Relaxed crystal structures

BaInAlSi (I4/mmm), relaxed in r2SCAN:
{"group": "I4/mmm", "cell": {"a": 4.055, "c": 29.445}, "sites": [["Ba", "4e", 0, 0, 0.1381], ["In", "4e", 0, 0, 0.4524], ["Al", "4d", 0, 0.5, 0.25], ["Si", "4e", 0, 0, 0.3014]]}

BaInAlSi (Cmcm), relaxed in r2SCAN:
{"group": "Cmcm", "cell": {"a": 4.95, "b": 18.84, "c": 4.522}, "sites": [["Ba", "4c", 0, 0.0958, 0.25], ["In", "4c", 0, 0.3308, 0.25], ["Si", "4c", 0, 0.4728, 0.25], ["Al", "4c", 0, 0.7539, 0.25]]}

BaInAlSi (Cmcm), relaxed in r2SCAN:
{"group": "Cmcm", "cell": {"a": 5.022, "b": 18.44, "c": 4.536}, "sites": [["Ba", "4c", 0, 0.0948, 0.25], ["Al", "4c", 0, 0.3354, 0.25], ["Si", "4c", 0, 0.4707, 0.25], ["In", "4c", 0, 0.7525, 0.25]]}

BaInAlSi (I41), relaxed in r2SCAN:
{"group": "I4_1", "cell": {"a": 11.92, "c": 11.919}, "sites": [["Ba", "8b", 0.1252, 0.8762, 0.125], ["Ba", "8b", 0.8745, 0.6243, 0.8831], ["In", "8b", 0.1418, 0.4112, 0.5764], ["In", "8b", 0.8714, 0.0839, 0.4231], ["Al", "8b", 0.58, 0.8836, 0.6683], ["Si", "8b", 0.4144, 0.624, 0.3398], ["Al", "8b", 0.6774, 0.3396, 0.1389], ["Si", "8b", 0.3201, 0.1527, 0.8596]]}

BaInAlSi (Ibca), relaxed in r2SCAN:
{"group": "Ibca", "cell": {"a": 11.973, "b": 11.884, "c": 11.972}, "sites": [["Ba", "16f", 0.1301, 0.1196, 0.123], ["In", "16f", 0.1271, 0.6732, 0.5858], ["Al", "16f", 0.5831, 0.1071, 0.6756], ["Si", "16f", 0.6596, 0.5862, 0.1265]]}

BaInAlSi (Pmn21), relaxed in r2SCAN:
{"group": "Pmn2_1", "cell": {"a": 8.406, "b": 20.004, "c": 10.378}, "sites": [["Ba", "4b", 0.2513, 0.0393, 0.245], ["Ba", "2a", 0, 0.2381, 0.7439], ["Ba", "2a", 0, 0.7496, 0.2444], ["Ba", "2a", 0, 0.2892, 0.2509], ["Ba", "2a", 0, 0.6946, 0.7504], ["Ba", "2a", 0, 0.5201, -0.0005], ["Ba", "2a", 0, 0.5244, 0.4994], ["In", "4b", 0.1889, 0.3456, -0.0095], ["In", "4b", 0.1831, 0.3543, 0.5089], ["In", "4b", 0.1889, 0.4359, 0.248], ["In", "4b", 0.1837, 0.4244, 0.7532], ["Al", "4b", 0.2476, 0.1998, 0.0336], ["Al", "4b", 0.2523, 0.1112, 0.5974], ["Al", "2a", 0, 0.073, 0.9476], ["Al", "2a", 0, 0.924, 0.4535], ["Al", "2a", 0, 0.1539, 0.4009], ["Al", "2a", 0, 0.8395, 0.8959], ["Si", "4b", 0.2522, 0.1174, 0.8439], ["Si", "4b", 0.2491, 0.2203, 0.4712], ["Si", "2a", 0, 0.1501, 0.1393], ["Si", "2a", 0, 0.841, 0.6414], ["Si", "2a", 0, 0.0477, 0.5257], ["Si", "2a", 0, 0.9494, 0.0164]]}

BaInAlSi (Pmn21), relaxed in r2SCAN:
{"group": "Pmn2_1", "cell": {"a": 8.541, "b": 21.084, "c": 9.749}, "sites": [["Ba", "4b", 0.2507, 0.0402, 0.25], ["Ba", "2a", 0, 0.2114, 0.75], ["Ba", "2a", 0, 0.7897, 0.2783], ["Ba", "2a", 0, 0.3073, 0.2877], ["Ba", "2a", 0, 0.6939, 0.748], ["Ba", "2a", 0, 0.4409, 0.72], ["Ba", "2a", 0, 0.5589, 0.3326], ["In", "4b", 0.1898, 0.3241, 0.9413], ["In", "4b", 0.3124, 0.3292, 0.6104], ["In", "4b", 0.1806, 0.4422, 0.1108], ["In", "4b", 0.3178, 0.4414, 0.428], ["Al", "4b", 0.243, 0.196, 0.0458], ["Al", "4b", 0.2528, 0.1058, 0.6026], ["Al", "2a", 0, 0.0667, 0.9659], ["Al", "2a", 0, 0.9342, 0.4637], ["Al", "2a", 0, 0.1575, 0.4096], ["Al", "2a", 0, 0.8419, 0.903], ["Si", "4b", 0.2484, 0.1059, 0.8649], ["Si", "4b", 0.2545, 0.215, 0.484], ["Si", "2a", 0, 0.1543, 0.1539], ["Si", "2a", 0, 0.8443, 0.6433], ["Si", "2a", 0, 0.0505, 0.5298], ["Si", "2a", 0, 0.9498, 0.0259]]}

BaInAlSi (Pmn21), relaxed in r2SCAN:
{"group": "Pmn2_1", "cell": {"a": 8.585, "b": 24.175, "c": 8.464}, "sites": [["Ba", "2a", 0, 0.0568, 0.41], ["Ba", "2a", 0, 0.9451, 0.0017], ["Ba", "2a", 0, 0.1614, 0.0026], ["Ba", "2a", 0, 0.8346, 0.4045], ["Ba", "4b", 0.2496, 0.3025, 0.4566], ["Ba", "2a", 0, 0.4515, 0.9531], ["Ba", "2a", 0, 0.5494, 0.4507], ["In", "4b", 0.3185, 0.0542, 0.1143], ["In", "4b", 0.1827, 0.0548, 0.7909], ["In", "4b", 0.1772, 0.168, 0.6213], ["In", "4b", 0.3235, 0.1633, 0.2995], ["Al", "4b", 0.241, 0.2665, 0.8217], ["Al", "2a", 0, 0.3087, 0.0917], ["Al", "2a", 0, 0.6894, 0.5868], ["Al", "2a", 0, 0.4067, 0.5926], ["Al", "2a", 0, 0.595, 0.0909], ["Al", "4b", 0.2498, 0.4483, 0.31], ["Si", "4b", 0.2561, 0.2528, 0.1136], ["Si", "2a", 0, 0.3247, 0.7872], ["Si", "2a", 0, 0.6803, 0.2808], ["Si", "2a", 0, 0.3922, 0.2934], ["Si", "2a", 0, 0.6071, 0.7914], ["Si", "4b", 0.2506, 0.4628, 0.6234]]}

BaInAlSi (P21/c), relaxed in r2SCAN:
{"group": "P2_1/c", "cell": {"a": 10.773, "b": 9.677, "c": 8.513, "beta": 101.51}, "sites": [["Ba", "4e", 0.1552, 0.24, 0.4142], ["Ba", "4e", 0.3406, 0.737, 0.9607], ["In", "4e", 0.3939, 0.0973, 0.7835], ["In", "4e", 0.3953, 0.0983, 0.164], ["Al", "4e", 0.0506, 0.6026, 0.8854], ["Al", "4e", 0.0514, 0.6055, 0.3903], ["Si", "4e", 0.162, 0.5295, 0.1688], ["Si", "4e", 0.1641, 0.5265, 0.6635]]}

BaInAlSi (Amm2), relaxed in r2SCAN:
{"group": "Amm2", "cell": {"a": 4.511, "b": 5.079, "c": 18.54}, "sites": [["Ba", "2a", 0, 0, 0.098], ["Ba", "2b", 0.5, 0, 0.8998], ["Al", "2a", 0, 0, 0.3305], ["Si", "2a", 0, 0, 0.4657], ["Al", "2b", 0.5, 0, 0.5302], ["Si", "2b", 0.5, 0, 0.6641], ["In", "2a", 0, 0, 0.7504], ["In", "2b", 0.5, 0, 0.2445]]}

BaInAlSi (Pmc21), relaxed in r2SCAN:
{"group": "Pmc2_1", "cell": {"a": 8.531, "b": 21.06, "c": 9.75}, "sites": [["Ba", "4c", 0.2503, 0.04, 0.25], ["Ba", "2a", 0, 0.2146, 0.753], ["Ba", "2b", 0.5, 0.2132, 0.7771], ["Ba", "2a", 0, 0.3054, 0.2756], ["Ba", "2b", 0.5, 0.3047, 0.2603], ["Ba", "2a", 0, 0.4414, 0.7557], ["Ba", "2b", 0.5, 0.4449, 0.798], ["In", "4c", 0.1997, 0.3251, 0.9481], ["In", "4c", 0.3065, 0.3309, 0.6035], ["In", "4c", 0.2965, 0.4393, 0.1109], ["In", "4c", 0.1967, 0.4399, 0.4348], ["Al", "4c", 0.2445, 0.1962, 0.0469], ["Al", "4c", 0.252, 0.1061, 0.6035], ["Al", "2a", 0, 0.0664, 0.965], ["Al", "2b", 0.5, 0.0667, 0.964], ["Al", "2a", 0, 0.1575, 0.4094], ["Al", "2b", 0.5, 0.1572, 0.405], ["Si", "4c", 0.2482, 0.1068, 0.8647], ["Si", "4c", 0.2534, 0.2149, 0.4843], ["Si", "2a", 0, 0.1535, 0.1528], ["Si", "2b", 0.5, 0.1554, 0.1455], ["Si", "2a", 0, 0.0505, 0.5295], ["Si", "2b", 0.5, 0.0497, 0.5277]]}

BaInAlSi (P-1), relaxed in r2SCAN:
{"group": "P-1", "cell": {"a": 9.695, "b": 8.563, "c": 10.729, "alpha": 78.52, "beta": 88.48, "gamma": 90}, "sites": [["Ba", "2i", 0.7425, 0.3337, 0.1637], ["Ba", "2i", 0.7649, 0.8365, 0.1589], ["Ba", "2i", 0.2461, 0.2892, 0.345], ["Ba", "2i", 0.2519, 0.788, 0.3479], ["In", "2i", 0.9175, 0.0779, 0.3922], ["In", "2i", 0.9172, 0.4767, 0.3924], ["In", "2i", 0.5977, 0.5815, 0.4006], ["In", "2i", 0.5977, 0.9684, 0.4012], ["Al", "2i", 0.0307, 0.0971, 0.1338], ["Al", "2i", 0.0301, 0.5863, 0.1351], ["Al", "2i", 0.403, 0.36, 0.054], ["Al", "2i", 0.3992, 0.8631, 0.0538], ["Si", "2i", 0.1414, 0.3645, 0.0513], ["Si", "2i", 0.1346, 0.8589, 0.0562], ["Si", "2i", 0.4772, 0.0799, 0.168], ["Si", "2i", 0.4752, 0.5865, 0.1675]]}

BaInAlSi (P1), relaxed in r2SCAN:
{"group": "P1", "cell": {"a": 8.482, "b": 8.545, "c": 6.453, "alpha": 109.25, "beta": 89.71, "gamma": 90.04}, "sites": [["Ba", "1a", 0.975, 0, 0], ["Ba", "1a", 0.0564, 0.5103, 0.0264], ["Ba", "1a", 0.5276, 0.1062, 0.4385], ["Ba", "1a", 0.5173, 0.607, 0.4328], ["In", "1a", 0.3572, 0.1887, 0.0168], ["In", "1a", 0.355, 0.8205, 0.0051], ["In", "1a", 0.6853, 0.3129, -0.0281], ["In", "1a", 0.682, 0.6789, -0.0206], ["Al", "1a", 0.1572, 0.3511, 0.4295], ["Al", "1a", 0.1532, 0.8662, 0.4213], ["Al", "1a", 0.8893, 0.1588, 0.5955], ["Al", "1a", 0.8832, 0.6433, 0.603], ["Si", "1a", 0.8486, 0.3466, 0.3647], ["Si", "1a", 0.8451, 0.8434, 0.3842], ["Si", "1a", 0.1804, 0.1626, 0.6578], ["Si", "1a", 0.1762, 0.6654, 0.639]]}

BaInAlSi (Cm), relaxed in r2SCAN:
{"group": "Cm", "cell": {"a": 8.501, "b": 19.375, "c": 10.686, "beta": 101.45}, "sites": [["Ba", "2a", 0, 0, 0], ["Ba", "2a", 0.1153, 0, 0.4637], ["Ba", "2a", 0.4872, 0, 0.9508], ["Ba", "2a", 0.6164, 0, 0.4735], ["Ba", "4b", 0.036, 0.2491, 0.1426], ["Ba", "4b", 0.1607, 0.2548, 0.6464], ["In", "4b", 0.2356, 0.4186, 0.2053], ["In", "4b", 0.2942, 0.1711, 0.4073], ["In", "4b", 0.3663, 0.0812, 0.2059], ["In", "4b", 0.4084, 0.3272, 0.4051], ["Al", "4b", 0.1827, 0.0723, 0.7575], ["Al", "4b", 0.1949, 0.4274, 0.7562], ["Al", "4b", 0.4606, 0.1775, 0.8546], ["Al", "4b", 0.4657, 0.3243, 0.8563], ["Si", "4b", 0.2402, 0.3608, 0.9681], ["Si", "4b", 0.2434, 0.1395, 0.9712], ["Si", "4b", 0.4076, 0.1094, 0.6434], ["Si", "4b", 0.412, 0.3887, 0.6397]]}
